Relaxed point defects in Al8SbAs7 (F-43m)

Each is one defect in a periodic cell, named by the atoms that it adds and removes. Nearby atoms may have rearranged, and its site needn't be the most stable one. Unless it was free, the lattice is the bulk crystal's, which may come from another functional.

Co in place of one Al atom (Al31As28CoSb4, charge +2), relaxed in r2SCAN:
64
Lattice="0 11.4845 0 -11.4845 0 0 0 0 11.4845" pbc="T T T"
As -2.883 2.869 0.004
As -8.616 8.602 0.003
Sb -11.343 0.147 0.113
As -8.732 2.756 0.098
Al -4.322 1.426 1.423
Al -1.447 4.329 1.385
Al -10.06 7.165 1.422
Al -7.162 10.043 1.386
Al -7.268 4.219 1.521
Al -4.253 7.234 1.462
Al -1.481 10.005 1.524
Co -9.98 1.507 1.566
As -8.658 0.068 2.785
As -11.42 2.828 2.783
As -2.873 0.019 2.856
As -5.719 2.881 2.861
As -2.872 5.736 2.863
As -8.607 5.766 2.861
As -11.468 8.613 2.856
As -5.75 8.616 2.862
Al -7.237 1.545 4.222
Al -9.943 4.246 4.22
Al -1.502 7.246 4.227
Al -4.241 9.984 4.227
Al -1.433 1.414 4.3
Al -4.315 4.324 4.312
Al -7.163 7.173 4.311
Al -10.074 10.052 4.301
As -11.482 0.003 5.727
As -2.869 2.873 5.718
As -5.743 5.744 5.746
Sb -0.016 5.734 5.72
As -8.614 8.617 5.719
As -2.871 8.615 5.737
Sb -5.75 11.471 5.722
As -8.611 2.875 5.75
Al -10.058 1.427 7.153
Al -4.257 1.511 7.233
Al -7.171 4.314 7.177
Al -1.513 4.256 7.227
Al -9.978 7.229 7.233
Al -4.311 7.175 7.162
Al -7.231 9.974 7.227
Al -1.431 10.055 7.15
As -8.613 0.01 8.588
As -11.476 2.875 8.586
As -5.772 2.862 8.626
As -8.625 5.715 8.623
As -2.878 5.754 8.61
As -5.732 8.609 8.609
As -0.016 8.633 8.62
As -2.853 11.472 8.619
Al -1.497 1.55 9.966
Al -4.261 4.25 9.969
Al -7.236 7.224 9.966
Al -1.441 7.178 10.046
Al -9.938 9.988 9.968
Al -4.307 10.047 10.044
Al -7.191 1.391 10.061
Al -10.096 4.296 10.059
Sb -5.772 5.716 11.478
As -0.006 5.751 11.473
As -2.846 8.642 11.474
As -5.735 11.479 11.473

Co in place of one Al atom (Al31As28CoSb4, charge -2, atomic moments summing to 1.9 μB), loosely relaxed in r2SCAN:
64
Lattice="0 11.4845 0 -11.4845 0 0 0 0 11.4845" pbc="T T T"
As -5.742 0.005 -0.001
As -2.87 2.873 0.001
As -11.479 5.741 -0.001
As -8.61 8.613 0.001
Al -4.303 1.437 1.426
Al -1.437 4.315 1.432
Al -10.047 7.18 1.426
Al -7.168 10.046 1.432
Al -9.992 1.491 1.487
Al -7.228 4.256 1.489
Al -4.253 7.231 1.487
Al -1.499 9.985 1.488
As -2.872 0.011 2.863
As -5.735 2.871 2.867
As -0.003 2.871 2.868
As -8.612 5.748 2.867
As -2.874 5.738 2.878
As -11.473 8.612 2.863
As -5.745 8.61 2.878
As -8.612 11.48 2.868
Al -1.438 1.434 4.315
Al -7.231 1.492 4.251
Al -9.992 4.253 4.251
Al -4.355 4.344 4.349
Al -7.139 7.128 4.35
Al -1.507 7.265 4.263
Al -10.049 10.045 4.315
Al -4.218 9.976 4.263
As -11.477 0.006 5.738
As -8.609 2.874 5.742
As -2.87 2.88 5.737
Sb -0.009 5.737 5.741
As -8.604 8.614 5.737
As -2.876 8.608 5.746
Sb -5.746 11.474 5.741
As -5.679 5.804 5.811
Al -7.134 4.349 7.129
Co -4.253 7.23 7.123
Al -1.449 10.035 7.136
Al -10.047 1.437 7.163
Al -4.252 1.492 7.231
Al -9.991 7.231 7.231
Al -1.53 4.281 7.278
Al -7.203 9.954 7.278
As -8.612 0.007 8.608
As -11.476 2.872 8.608
As -5.742 2.883 8.61
As -8.601 5.741 8.61
As -2.94 5.803 8.55
As -5.681 8.544 8.55
As -0.014 8.608 8.61
As -2.876 11.469 8.61
Al -7.167 1.435 10.042
Al -1.499 1.49 9.982
Al -10.048 4.317 10.043
Al -4.205 4.282 9.955
Al -1.471 7.123 10.018
Al -7.202 7.278 9.955
Al -9.994 9.985 9.983
Al -4.361 10.012 10.018
As -8.611 2.872 11.477
Sb -5.744 5.74 11.468
As -2.872 8.611 11.469
Sb -0.002 11.483 11.479

Co in place of one Al atom (Al31As28CoSb4, charge -1, atomic moments summing to 2.5 μB), loosely relaxed in r2SCAN:
64
Lattice="0 11.4845 0 -11.4845 0 0 0 0 11.4845" pbc="T T T"
Sb -11.433 0.053 0.046
As -8.66 2.826 0.03
As -2.874 2.869 0.003
Sb -5.74 5.745 0
As -8.617 8.612 0.002
Al -4.32 1.427 1.43
Al -1.419 4.289 1.449
Al -10.059 7.166 1.43
Al -7.197 10.067 1.449
Co -9.984 1.502 1.522
Al -7.259 4.227 1.46
Al -4.247 7.239 1.489
Al -1.473 10.013 1.467
As -8.646 0.025 2.839
As -11.461 2.84 2.839
As -2.869 0.006 2.865
As -5.749 2.87 2.866
As -8.616 5.736 2.866
As -2.873 5.737 2.869
As -11.48 8.617 2.865
As -5.749 8.612 2.869
Al -7.251 1.468 4.234
Al -10.018 4.234 4.234
Al -1.492 7.237 4.242
Al -4.248 9.994 4.242
Al -1.418 1.454 4.29
Al -4.32 4.305 4.304
Al -7.181 7.166 4.304
Al -10.032 10.068 4.29
As -8.618 2.867 5.736
As -2.876 2.872 5.735
As -5.747 5.739 5.741
Sb -0.004 5.749 5.744
As -8.614 8.61 5.735
As -2.873 8.613 5.742
Sb -5.737 11.482 5.744
As -0.004 11.482 5.732
Al -10.059 1.427 7.169
Al -4.25 1.497 7.24
Al -1.495 4.248 7.232
Al -7.183 4.302 7.171
Al -9.989 7.236 7.239
Al -4.314 7.172 7.17
Al -7.238 9.991 7.232
Al -1.431 10.055 7.169
As -8.615 0.002 8.609
As -5.754 2.868 8.615
As 0.001 2.871 8.61
As -8.617 5.732 8.615
As -2.877 5.745 8.61
As -5.741 8.609 8.61
As -0.008 8.618 8.616
As -2.868 11.478 8.616
Al -1.476 1.477 10.01
Al -4.255 4.245 9.993
Al -7.24 7.231 9.993
Al -10.009 10.01 10.009
Al -7.202 1.449 10.073
Al -10.037 4.283 10.073
Al -1.434 7.169 10.052
Al -4.316 10.052 10.052
As -0.006 5.735 11.48
As -2.867 8.618 11.474
As -5.751 11.48 11.48

Co in place of one Al atom (Al31As28CoSb4, charge +1, atomic moments summing to 1.2 μB), loosely relaxed in r2SCAN:
64
Lattice="0 11.4845 0 -11.4845 0 0 0 0 11.4845" pbc="T T T"
As -8.689 2.798 0.026
As -2.885 2.867 0.005
As -8.62 8.602 0.005
Sb -11.39 0.096 0.102
Al -4.327 1.42 1.429
Al -1.424 4.295 1.402
Al -10.066 7.16 1.429
Al -7.192 10.062 1.403
Co -9.96 1.528 1.53
Al -7.26 4.228 1.458
Al -4.24 7.247 1.469
Al -1.478 10.009 1.522
As -8.709 0.03 2.822
As -11.457 2.778 2.822
As -2.886 0.007 2.872
As -5.748 2.874 2.85
As -8.613 5.739 2.85
As -2.872 5.723 2.862
As -11.48 8.601 2.871
As -5.763 8.615 2.862
Al -7.265 1.52 4.214
Al -9.967 4.223 4.214
Al -1.508 7.231 4.233
Al -4.255 9.979 4.233
Al -1.444 1.41 4.317
Al -4.324 4.306 4.299
Al -7.181 7.163 4.299
Al -10.077 10.043 4.317
As -2.876 2.873 5.723
As -5.743 5.744 5.73
Sb -0.011 5.733 5.726
As -8.614 8.611 5.724
As -2.878 8.609 5.744
Sb -5.755 11.476 5.726
As -0.012 11.474 5.746
As -8.615 2.872 5.753
Al -10.064 1.423 7.16
Al -4.251 1.509 7.231
Al -1.506 4.249 7.227
Al -7.167 4.319 7.167
Al -9.978 7.235 7.232
Al -4.317 7.17 7.166
Al -7.238 9.981 7.227
Al -1.439 10.048 7.17
As -8.602 0.02 8.594
As -11.467 2.885 8.594
As -5.751 2.876 8.607
As -8.61 5.736 8.607
As -2.868 5.757 8.608
As -5.731 8.619 8.608
As -0.01 8.632 8.63
As -2.855 11.477 8.63
Al -1.476 1.544 9.982
Al -4.251 4.256 9.972
Al -7.23 7.235 9.972
Al -9.942 10.01 9.982
Al -7.184 1.447 10.051
Al -10.04 4.303 10.051
Al -1.431 7.172 10.057
Al -4.315 10.056 10.057
As -5.754 0.006 11.474
As -11.481 5.733 11.474
Sb -5.742 5.744 11.476
As -2.844 8.644 11.474

Mn in place of one Al atom (Al31As28MnSb4, charge +4, atomic moments summing to 3.6 μB), loosely relaxed in r2SCAN:
64
Lattice="0 11.4845 0 -11.4845 0 0 0 0 11.4845" pbc="T T T"
As -2.889 2.863 0.015
As -8.623 8.596 0.016
Sb -11.38 0.106 0.078
Al -4.333 1.421 1.42
Al -1.459 4.337 1.387
Al -10.065 7.152 1.42
Al -7.149 10.027 1.387
Al -7.281 4.205 1.535
Al -4.214 7.271 1.479
Al -1.484 10.001 1.53
Mn -9.909 1.576 1.627
As -2.875 0.025 2.862
As -5.727 2.866 2.863
As -0.052 2.881 2.864
As -2.891 5.715 2.877
As -8.619 5.759 2.863
As -11.46 8.611 2.862
As -5.771 8.594 2.877
As -8.604 11.434 2.865
Al -7.245 1.53 4.211
Al -9.955 4.24 4.21
Al -1.514 7.283 4.203
Al -4.203 9.971 4.203
Al -1.457 1.409 4.34
Al -4.341 4.306 4.323
Al -7.179 7.145 4.323
Al -10.076 10.029 4.341
As -2.887 2.875 5.727
As -5.745 5.74 5.744
Sb -0.019 5.726 5.746
As -8.611 8.599 5.727
Sb -5.759 11.465 5.747
As -0.004 11.482 5.735
As -8.622 2.864 5.761
As -2.874 8.612 5.774
Al -10.068 1.419 7.16
Al -1.526 4.24 7.243
Al -7.17 4.316 7.154
Al -4.328 7.158 7.17
Al -7.246 9.96 7.244
Al -1.419 10.067 7.168
Al -4.21 1.504 7.253
Al -9.982 7.276 7.253
As -8.617 0.004 8.587
As -11.482 2.87 8.588
As -5.782 2.863 8.617
As -8.623 5.704 8.617
As -2.874 5.765 8.611
As -5.72 8.611 8.612
As -0.025 8.634 8.638
As -2.853 11.461 8.638
Al -7.166 1.37 10.037
Al -1.497 1.545 9.971
Al -4.211 4.232 9.95
Al -10.115 4.319 10.037
Al -7.253 7.275 9.951
Al -9.94 9.989 9.971
Al -1.433 7.173 10.058
Al -4.314 10.054 10.058
As -8.662 2.824 11.453
Sb -5.794 5.692 11.471
As -0.014 5.746 11.479
As -2.844 8.642 11.471
As -5.74 11.472 11.481

Mn in place of one Al atom (Al31As28MnSb4, charge +2, atomic moments summing to 3.7 μB), loosely relaxed in r2SCAN:
64
Lattice="0 11.4845 0 -11.4845 0 0 0 0 11.4845" pbc="T T T"
As -2.891 2.867 0.011
As -8.619 8.595 0.011
Sb -11.429 0.056 0.06
Al -4.33 1.418 1.429
Al -1.443 4.312 1.404
Al -10.068 7.155 1.429
Al -7.174 10.043 1.404
Al -7.254 4.232 1.461
Al -4.222 7.263 1.479
Al -1.481 10.005 1.526
Mn -9.904 1.582 1.572
As -2.887 0.007 2.877
As -0.069 2.836 2.894
As -5.753 2.866 2.851
As -8.619 5.733 2.851
As -2.888 5.718 2.872
As -11.479 8.598 2.877
As -5.768 8.598 2.871
As -8.65 11.417 2.894
Al -7.257 1.51 4.221
Al -9.976 4.229 4.221
Al -1.514 7.246 4.226
Al -4.24 9.972 4.226
Al -4.34 4.299 4.307
Al -7.186 7.146 4.307
Al -1.471 1.405 4.353
Al -10.08 10.014 4.352
As -2.894 2.875 5.737
As -5.745 5.741 5.735
Sb -0.018 5.735 5.743
As -8.611 8.592 5.737
Sb -5.751 11.467 5.744
As -8.621 2.865 5.756
As -2.877 8.608 5.761
As -0.015 11.471 5.753
Al -10.067 1.419 7.167
Al -4.234 1.505 7.245
Al -1.516 4.244 7.236
Al -7.169 4.317 7.157
Al -4.322 7.164 7.17
Al -9.981 7.252 7.245
Al -7.242 9.97 7.236
Al -1.434 10.052 7.182
As -8.601 0.014 8.593
As -11.472 2.885 8.593
As -5.751 2.877 8.601
As -8.608 5.734 8.601
As -2.867 5.765 8.612
As -5.721 8.619 8.612
As -0.013 8.628 8.639
As -2.857 11.473 8.639
Al -7.161 1.435 10.03
Al -1.481 1.546 9.979
Al -10.051 4.325 10.03
Al -4.23 4.251 9.962
Al -7.235 7.255 9.962
Al -9.939 10.004 9.979
Al -1.429 7.171 10.066
Al -4.315 10.057 10.066
As -8.625 2.861 11.415
As -5.755 0.001 11.478
Sb -5.743 5.743 11.475
As 0 5.731 11.478
As -2.845 8.641 11.477

Mn in place of one Al atom (Al31As28MnSb4, atomic moments summing to 3.8 μB), loosely relaxed in r2SCAN:
64
Lattice="0 11.4845 0 -11.4845 0 0 0 0 11.4845" pbc="T T T"
Sb -11.439 0.047 0.045
As -2.895 2.885 0.003
As -8.601 8.591 0.003
Al -4.324 1.422 1.425
Al -7.251 4.235 1.449
Al -1.468 4.335 1.432
Al -10.063 7.162 1.425
Al -7.15 10.017 1.432
Al -4.243 7.243 1.485
Al -1.481 10.004 1.519
Mn -9.918 1.567 1.613
As -2.888 0.004 2.878
As -5.758 2.863 2.851
As -0.101 2.873 2.866
As -8.623 5.727 2.852
As -2.896 5.748 2.876
As -11.482 8.597 2.878
As -5.738 8.59 2.876
As -8.613 11.385 2.866
Al -7.25 1.469 4.225
Al -10.017 4.235 4.225
Al -1.467 1.434 4.328
Al -4.336 4.302 4.301
Al -7.183 7.15 4.301
Al -1.51 7.234 4.251
Al -10.051 10.019 4.328
Al -4.251 9.976 4.251
As -8.63 2.856 5.719
As -2.896 2.877 5.744
As -5.749 5.736 5.738
Sb -0.011 5.747 5.742
As -8.609 8.59 5.744
Sb -5.738 11.475 5.743
As -0.007 11.479 5.731
As -2.869 8.617 5.759
Al -10.063 1.423 7.161
Al -4.248 1.499 7.246
Al -7.187 4.299 7.152
Al -1.507 4.253 7.229
Al -9.987 7.238 7.245
Al -4.315 7.17 7.169
Al -7.233 9.979 7.229
Al -1.426 10.06 7.18
As -8.601 0.009 8.593
As -2.849 0.003 8.636
As -11.477 2.885 8.593
As -5.751 2.874 8.596
As -8.611 5.735 8.596
As -2.871 5.758 8.611
As -11.483 8.637 8.635
As -5.728 8.615 8.611
Al -7.168 1.441 10.039
Al -1.475 1.543 10.012
Al -10.045 4.318 10.039
Al -4.26 4.256 9.974
Al -7.23 7.225 9.974
Al -9.944 10.011 10.012
Al -1.43 7.18 10.057
Al -4.306 10.056 10.057
As -8.627 2.859 11.421
Sb -5.735 5.75 11.476
As -0.009 5.737 11.477
As -2.852 8.634 11.48
As -5.749 11.477 11.477

Mn in place of one Al atom (Al31As28MnSb4, charge -2, atomic moments summing to 4.2 μB), relaxed in r2SCAN:
64
Lattice="0 11.4845 0 -11.4845 0 0 0 0 11.4845" pbc="T T T"
As -5.742 0.014 0.008
Sb 0 0 0.001
As -2.863 2.866 0.007
As -11.47 5.742 0.008
As -8.617 8.62 0.007
Al -4.298 1.442 1.435
Al -1.44 4.304 1.439
Al -10.042 7.185 1.435
Al -7.179 10.043 1.439
Al -9.981 1.503 1.495
Al -7.241 4.243 1.495
Al -4.242 7.242 1.494
Al -1.504 9.979 1.5
As -2.868 0.02 2.859
As -5.732 2.866 2.858
As -0.003 2.871 2.863
As -2.866 5.741 2.867
As -8.617 5.751 2.858
As -11.463 8.615 2.859
As -5.743 8.617 2.868
As -8.612 11.481 2.863
Al -7.242 1.5 4.234
Al -9.984 4.241 4.235
Al -1.497 7.265 4.238
Al -4.218 9.986 4.238
Al -1.439 1.44 4.303
Al -4.324 4.307 4.303
Al -7.177 7.16 4.303
Al -10.044 10.044 4.303
As -11.477 0.007 5.735
Sb -5.744 0 5.734
As -8.62 2.863 5.735
As -2.868 2.876 5.73
Sb -11.483 5.741 5.734
As -5.775 5.709 5.704
As -8.607 8.616 5.729
As -2.841 8.642 5.713
Al -10.047 1.436 7.17
Al -4.242 1.498 7.236
Al -7.179 4.304 7.153
Al -9.985 7.242 7.236
Mn -4.309 7.174 7.173
Al -1.442 10.041 7.154
Al -1.494 4.239 7.262
Al -7.245 9.989 7.262
As -8.62 0.024 8.613
As -11.459 2.864 8.612
As -5.741 2.88 8.606
As -8.603 5.743 8.605
As -2.831 5.727 8.638
As -0.005 8.618 8.608
As -5.757 8.652 8.638
As -2.866 11.478 8.608
Al -7.173 1.444 10.041
Al -1.498 1.498 9.979
Al -4.213 4.245 9.978
Al -10.039 4.31 10.041
Al -1.434 7.157 10.046
Al -7.238 7.27 9.978
Al -9.986 9.986 9.979
Al -4.327 10.05 10.046
As -8.61 2.874 11.468
Sb -5.743 5.741 11.475
As -2.868 8.615 11.467

Mn in place of one Al atom (Al31As28MnSb4, charge -4, atomic moments summing to 4.1 μB), loosely relaxed in r2SCAN:
64
Lattice="0 11.4845 0 -11.4845 0 0 0 0 11.4845" pbc="T T T"
Sb -11.44 0.046 0.041
As -2.871 2.878 0
Sb -5.741 5.745 0.004
As -8.607 8.615 0
Al -4.309 1.437 1.43
Al -10.049 7.177 1.429
Al -7.283 4.203 1.473
Al -1.462 4.298 1.454
Al -4.236 7.25 1.497
Al -7.187 10.024 1.455
Al -1.488 9.997 1.47
Mn -9.881 1.605 1.593
As -2.877 0.008 2.864
As -5.747 2.859 2.861
As -0.072 2.912 2.899
As -8.627 5.739 2.861
As -2.885 5.744 2.873
As -11.478 8.608 2.864
As -5.742 8.601 2.873
As -8.574 11.414 2.899
Al -7.259 1.467 4.239
Al -10.019 4.226 4.239
Al -1.51 7.244 4.241
Al -4.242 9.976 4.24
Al -1.462 1.459 4.304
Al -4.322 4.282 4.297
Al -7.204 7.163 4.297
Al -10.027 10.023 4.304
As -8.619 2.867 5.732
As -2.89 2.877 5.731
As -5.753 5.733 5.737
As -8.609 8.596 5.731
As -2.871 8.615 5.743
As -0.004 11.482 5.729
Sb -0.002 5.756 5.763
Sb -5.729 11.483 5.763
Al -10.05 1.435 7.174
Al -1.526 4.227 7.244
Al -7.209 4.277 7.175
Al -4.31 7.176 7.169
Al -7.259 9.96 7.244
Al -1.453 10.033 7.174
Al -4.222 1.511 7.258
Al -9.975 7.263 7.258
As -8.616 0.004 8.603
As -11.482 2.87 8.603
As -5.74 2.875 8.594
As -8.61 5.745 8.594
As -2.881 5.76 8.608
As -5.726 8.606 8.608
As -0.012 8.627 8.612
As -2.859 11.474 8.612
Al -7.19 1.452 10.031
Al -1.491 1.479 10.008
Al -4.243 4.231 9.98
Al -10.034 4.296 10.03
Al -7.254 7.243 9.98
Al -1.454 7.185 10.046
Al -10.007 9.995 10.008
Al -4.301 10.032 10.046
As -8.589 2.897 11.392
As -0.005 5.74 11.473
As -2.867 8.618 11.472
As -5.746 11.481 11.473

Mn in place of one Al atom (Al31As28MnSb4, charge -3, atomic moments summing to 4.3 μB), loosely relaxed in r2SCAN:
64
Lattice="0 11.4845 0 -11.4845 0 0 0 0 11.4845" pbc="T T T"
Sb -11.451 0.035 0.034
As -2.872 2.874 0
As -8.611 8.613 0
Al -4.308 1.438 1.439
Al -10.048 7.179 1.439
Al -7.274 4.212 1.476
Al -1.462 4.302 1.461
Al -4.237 7.249 1.502
Al -7.183 10.024 1.461
Al -1.491 9.995 1.481
Mn -9.899 1.587 1.599
As -2.876 0.008 2.866
As -5.749 2.859 2.862
As -0.074 2.915 2.905
As -8.627 5.738 2.862
As -2.886 5.745 2.872
As -11.477 8.61 2.866
As -5.741 8.6 2.872
As -8.571 11.413 2.905
Al -7.257 1.471 4.234
Al -10.015 4.229 4.233
Al -1.51 7.247 4.233
Al -4.239 9.976 4.233
Al -1.461 1.459 4.299
Al -4.319 4.284 4.287
Al -7.202 7.167 4.286
Al -10.026 10.024 4.299
As -8.621 2.865 5.73
As -2.893 2.873 5.729
As -5.751 5.735 5.735
As -8.612 8.592 5.729
As -2.872 8.615 5.744
As -0.006 11.479 5.729
Sb -0.005 5.755 5.759
Sb -5.73 11.479 5.76
Al -10.048 1.438 7.181
Al -1.524 4.228 7.248
Al -7.206 4.28 7.18
Al -4.305 7.181 7.182
Al -7.258 9.962 7.248
Al -1.451 10.035 7.188
Al -4.224 1.512 7.264
Al -9.974 7.261 7.264
As -8.616 0.005 8.603
As -11.481 2.87 8.603
As -5.743 2.876 8.594
As -8.61 5.742 8.593
As -2.88 5.757 8.611
As -5.729 8.606 8.611
As -0.008 8.626 8.615
As -2.86 11.478 8.615
Al -7.19 1.457 10.023
Al -1.487 1.486 9.999
Al -4.242 4.229 9.973
Al -10.029 4.296 10.023
Al -7.257 7.244 9.973
Al -1.452 7.187 10.037
Al -10 9.999 9.999
Al -4.298 10.034 10.036
As -8.594 2.891 11.403
Sb -5.741 5.745 11.481
As -0.006 5.738 11.472
As -2.872 8.614 11.47
As -5.748 11.479 11.472

Mn in place of one Al atom (Al31As28MnSb4, charge -1, atomic moments summing to 4.4 μB), relaxed in r2SCAN:
64
Lattice="0 11.4845 0 -11.4845 0 0 0 0 11.4845" pbc="T T T"
Sb -11.483 0.001 -0.001
As -5.743 0.015 0.003
As -2.864 2.863 0.01
As -11.468 5.74 0.003
As -8.621 8.619 0.01
Al -4.306 1.431 1.428
Al -1.43 4.314 1.429
Al -10.053 7.178 1.428
Al -7.169 10.053 1.429
Al -9.989 1.495 1.487
Al -7.231 4.253 1.486
Al -4.247 7.236 1.487
Al -1.493 9.991 1.49
As -2.867 0.015 2.86
As -5.736 2.863 2.855
As -0.002 2.871 2.865
As -8.62 5.747 2.854
As -2.867 5.739 2.869
As -11.469 8.616 2.861
As -5.744 8.616 2.869
As -8.612 11.481 2.865
Al -7.232 1.493 4.244
Al -9.991 4.251 4.244
Al -1.491 7.257 4.247
Al -4.226 9.993 4.247
Al -1.431 1.433 4.31
Al -4.331 4.311 4.305
Al -7.173 7.152 4.305
Al -10.05 10.052 4.31
As -11.475 0.008 5.737
Sb -5.742 -0.001 5.735
As -8.62 2.864 5.737
As -2.867 2.877 5.732
As -5.771 5.713 5.7
Sb 0.001 5.741 5.736
As -8.606 8.616 5.732
As -2.844 8.64 5.714
Al -7.17 4.313 7.142
Al -1.434 10.05 7.145
Al -10.051 1.432 7.165
Al -4.247 1.493 7.229
Al -9.99 7.236 7.229
Mn -4.315 7.169 7.176
Al -1.484 4.246 7.251
Al -7.238 9.999 7.251
As -8.621 0.02 8.611
As -11.463 2.863 8.611
As -5.739 2.881 8.606
As -8.602 5.744 8.606
As -2.83 5.715 8.637
As -0.004 8.615 8.609
As -5.769 8.653 8.638
As -2.868 11.479 8.609
Al -7.168 1.44 10.043
Al -1.49 1.491 9.986
Al -10.043 4.316 10.043
Al -4.22 4.251 9.989
Al -1.428 7.15 10.05
Al -7.232 7.263 9.989
Al -9.992 9.993 9.987
Al -4.333 10.056 10.05
As -8.609 2.874 11.474
Sb -5.741 5.742 11.475
As -2.867 8.616 11.471

Mn in place of one Al atom (Al31As28MnSb4, charge +1, atomic moments summing to 3.2 μB), loosely relaxed in r2SCAN:
64
Lattice="0 11.4845 0 -11.4845 0 0 0 0 11.4845" pbc="T T T"
As -2.89 2.869 0.005
As -8.617 8.596 0.005
Sb -11.429 0.057 0.059
Al -4.326 1.419 1.431
Al -1.451 4.314 1.407
Al -10.066 7.16 1.431
Al -7.171 10.035 1.407
Al -7.245 4.241 1.454
Al -4.241 7.245 1.474
Al -1.483 10.003 1.525
Mn -9.907 1.578 1.572
As -2.888 0.003 2.877
As -0.063 2.839 2.893
As -5.754 2.868 2.851
As -8.617 5.732 2.851
As -2.886 5.73 2.871
As -11.483 8.598 2.877
As -5.756 8.6 2.871
As -8.647 11.422 2.893
Al -7.251 1.508 4.234
Al -9.978 4.235 4.233
Al -1.513 7.231 4.238
Al -4.255 9.973 4.237
Al -1.473 1.406 4.349
Al -4.332 4.301 4.302
Al -7.184 7.154 4.302
Al -10.079 10.012 4.349
As -2.892 2.874 5.74
As -5.745 5.741 5.733
Sb -0.018 5.741 5.741
As -8.611 8.593 5.74
Sb -5.744 11.468 5.741
As -8.619 2.867 5.753
As -2.878 8.608 5.753
As -0.015 11.47 5.752
Al -10.066 1.42 7.165
Al -4.251 1.505 7.241
Al -1.513 4.249 7.231
Al -7.17 4.316 7.164
Al -9.981 7.234 7.241
Al -4.319 7.167 7.171
Al -7.237 9.973 7.231
Al -1.44 10.046 7.181
As -8.6 0.013 8.592
As -11.472 2.886 8.592
As -5.744 2.879 8.601
As -8.607 5.741 8.6
As -2.868 5.76 8.613
As -5.727 8.618 8.613
As -0.009 8.627 8.634
As -2.859 11.476 8.634
Al -7.159 1.438 10.028
Al -1.483 1.545 9.982
Al -10.048 4.327 10.028
Al -4.252 4.257 9.972
Al -7.229 7.234 9.972
Al -9.941 10.003 9.982
Al -1.433 7.174 10.064
Al -4.312 10.053 10.064
As -8.624 2.861 11.42
As -5.752 0.001 11.479
As -0.001 5.733 11.479
Sb -5.735 5.75 11.473
As -2.848 8.638 11.481

Mn in place of one Al atom (Al31As28MnSb4, charge +3, atomic moments summing to 4.3 μB), loosely relaxed in r2SCAN:
64
Lattice="0 11.4845 0 -11.4845 0 0 0 0 11.4845" pbc="T T T"
As -2.864 2.859 0.024
Sb -5.751 5.733 0.008
As -8.624 8.62 0.024
Sb -0.001 11.483 0
Al -4.307 1.42 1.428
Al -1.42 4.321 1.422
Al -10.063 7.177 1.428
Al -7.162 10.064 1.422
Al -9.963 1.52 1.493
Al -7.244 4.24 1.499
Al -4.22 7.263 1.492
Al -1.492 9.991 1.491
As -2.855 0.021 2.856
As -5.731 2.874 2.865
As -0.014 2.87 2.868
As -2.868 5.731 2.871
As -8.609 5.752 2.864
As -11.462 8.628 2.856
As -5.752 8.615 2.871
As -8.613 11.469 2.868
Al -7.236 1.517 4.219
Al -9.966 4.247 4.218
Al -1.49 7.287 4.208
Al -4.196 9.993 4.208
Al -1.42 1.425 4.309
Al -4.3 4.315 4.315
Al -7.169 7.184 4.314
Al -10.059 10.064 4.309
As -11.477 0.007 5.73
As -2.869 2.864 5.72
As -5.761 5.722 5.747
Sb -0.008 5.742 5.742
As -8.619 8.615 5.72
Sb -5.742 11.475 5.742
As -8.62 2.863 5.752
As -2.875 8.609 5.763
Al -1.414 10.07 7.143
Al -10.061 1.422 7.157
Al -4.223 1.518 7.238
Al -1.499 4.235 7.221
Al -7.179 4.304 7.172
Mn -4.318 7.165 7.187
Al -9.966 7.26 7.238
Al -7.248 9.984 7.222
As -8.611 0.015 8.611
As -11.469 2.873 8.611
As -5.765 2.859 8.616
As -8.625 5.718 8.616
As -2.875 5.728 8.63
As -5.755 8.608 8.629
As -0.018 8.616 8.605
As -2.868 11.466 8.605
Al -1.494 1.517 9.959
Al -4.229 4.221 9.979
Al -7.262 7.254 9.979
Al -9.967 9.989 9.96
Al -7.173 1.422 10.061
Al -10.061 4.31 10.061
Al -1.421 7.184 10.058
Al -4.299 10.062 10.058
As -5.745 0 11.481
As -8.611 2.872 11.469
As 0.001 5.738 11.481
As -2.865 8.618 11.467
